Relaxed surfaces of Sr2ThO4 (Pbam)

Miller indices refer to the conventional cell with roughly a = 6.2 Å, b = 10.7 Å, c = 3.7 Å. A slab's termination, or an adsorbate's site, needn't be the most stable one. Unless it was free, the lattice is the bulk crystal's, which may come from another functional.

A (010) slab (8 O, 4 Sr and 2 Th atoms), relaxed in r2SCAN:
14
Lattice="3.6814 0 0 0 6.1459 0 0 0 25.0645" pbc="T T F"
O 1.841 1.824 8.01
Sr 0 0.472 8.181
O 0 4.581 9.482
Th 1.841 3.117 9.855
O 0 1.728 10.401
Sr 0 5.795 11.844
O 1.841 3.992 11.951
O 1.841 0.92 13.113
Sr 0 2.722 13.22
O 0 4.801 14.663
Th 1.841 0.044 15.209
O 0 1.508 15.583
Sr 0 3.545 16.883
O 1.841 4.897 17.054

A (111) slab (32 O, 16 Sr and 8 Th atoms), relaxed in r2SCAN:
56
Lattice="7.1641 0 0 1.8918 11.0108 0 0 0 26.809" pbc="T T F"
O 0.673 2.413 8.082
O 3.892 4.15 8.235
Sr 2.16 7.957 8.33
O 8.399 10.11 8.419
Sr 5.459 2.357 8.55
O 6.976 7.528 8.758
Th 1.768 4.085 8.896
Th 6.295 9.678 8.936
O 3.585 0.716 9.123
Sr 5 6.014 9.313
Sr 1.068 0.45 9.445
O 4.142 8.819 9.446
O 6.78 4.476 9.948
O 2.426 6.089 9.915
O 6.134 1.429 10.84
O 2.009 3.135 10.946
Sr 7.571 6.917 11.219
O 6.48 9.384 11.18
Sr 3.669 1.394 11.534
O 5.091 6.609 11.798
Th 6.963 3.254 11.896
Th 4.297 8.732 11.868
O 3.52 10.857 11.975
Sr 3.074 5.127 12.278
O 2.166 8.071 12.606
Sr 8.224 10.525 12.555
O 4.8 3.44 12.847
O 7.763 5.1 12.994
O 4.27 0.476 13.814
O 7.234 2.136 13.962
O 4.595 8.516 14.203
Sr 5.701 6.062 14.254
Sr 1.795 0.448 14.531
O 3.241 5.729 14.834
Th 5.071 2.322 14.913
Th 2.464 7.855 14.941
O 8.835 9.977 15.011
Sr 1.2 4.182 15.275
O 7.445 7.202 15.629
Sr 6.354 9.669 15.59
O 2.86 2.441 15.863
O 5.9 4.147 15.969
O 5.254 1.099 16.861
O 4.335 10.497 16.894
Sr 3.802 5.126 17.364
O 2.619 7.768 17.363
Sr 8.925 10.573 17.496
O 1.284 4.859 17.686
Th 3.101 1.491 17.913
Th 7.63 6.909 17.873
O 6.949 9.058 18.05
Sr 6.575 3.218 18.259
O 5.526 6.477 18.39
Sr 4.601 8.63 18.479
O 0.978 1.426 18.574
O 4.197 3.162 18.726

A (110) slab (16 O, 8 Sr and 4 Th atoms), relaxed in r2SCAN:
28
Lattice="3.6814 0 0 0 12.208 0 0 0 24.9455" pbc="T T F"
Sr 0 8.691 8.029
O 1.841 1.523 8.142
O 0 6.169 8.437
Sr 0 2.945 8.549
O 0 10.862 8.989
O 1.841 8.413 9.456
Th 1.841 12.162 9.676
Th 1.841 6.123 9.894
O 1.841 3.899 10.126
O 0 1.123 10.731
Sr 0 9.238 11.241
O 0 6.589 11.292
O 1.841 10.94 11.677
Sr 0 3.362 11.907
Sr 0 12.108 13.038
O 1.841 4.53 13.268
Sr 0 6.233 13.705
O 0 8.881 13.654
O 0 2.139 14.214
O 1.841 11.571 14.82
Th 1.841 9.347 15.051
Th 1.841 3.308 15.269
O 1.841 7.057 15.489
O 0 4.608 15.956
Sr 0 0.317 16.396
O 0 9.301 16.508
O 1.841 1.739 16.804
Sr 0 6.779 16.917

A (101) slab (32 O, 16 Sr and 8 Th atoms), relaxed in r2SCAN:
56
Lattice="7.1641 0 0 0 10.5482 0 0 0 28.373" pbc="T T F"
O 3.947 4.958 8.226
O 0.665 3.38 8.46
Sr 4.827 7.043 8.647
Th 1.771 5.216 8.718
Sr 5.451 3.22 8.849
O 2.485 7.36 9.174
O 6.877 6.119 9.516
O 6.451 0.268 9.562
O 3.567 1.979 9.913
Sr 0.479 8.63 10.114
Sr 1.063 1.821 10.294
Th 4.4 10.52 10.33
O 5.095 8.39 10.744
O 1.962 4.898 10.966
O 2.237 10.003 11.148
O 6.121 3.261 11.296
Sr 3.042 7.197 11.7
Th 6.936 5.328 11.772
Sr 3.654 3.406 11.979
O 0.579 7.387 12.359
O 4.639 0.369 12.548
O 4.795 5.736 12.671
O 1.628 2.058 12.883
Sr 5.719 8.643 13.269
Th 2.419 10.538 13.415
Sr 6.338 1.908 13.517
O 3.23 8.465 13.93
O 0.065 4.85 14.073
O 0.276 10.124 14.3
O 4.276 3.191 14.443
Sr 1.168 7.182 14.856
Th 5.086 5.264 14.958
Sr 1.786 3.368 15.104
O 5.877 7.332 15.49
O 2.71 0.462 15.702
O 2.866 5.643 15.825
O 6.927 2.113 16.014
Sr 3.852 8.68 16.394
Th 0.57 0.054 16.601
Sr 4.464 1.923 16.673
O 1.384 8.535 17.077
O 5.269 4.729 17.225
O 5.544 10.172 17.407
O 2.411 3.116 17.629
Th 3.106 5.246 18.043
Sr 6.443 7.095 18.079
Sr 7.026 3.356 18.259
O 3.938 7.253 18.46
O 1.055 5.542 18.811
O 0.628 0.845 18.857
O 5.02 2.086 19.199
Sr 2.054 8.494 19.524
Sr 2.679 1.769 19.726
Th 5.735 10.49 19.655
O 6.841 8.654 19.913
O 3.558 10.232 20.147
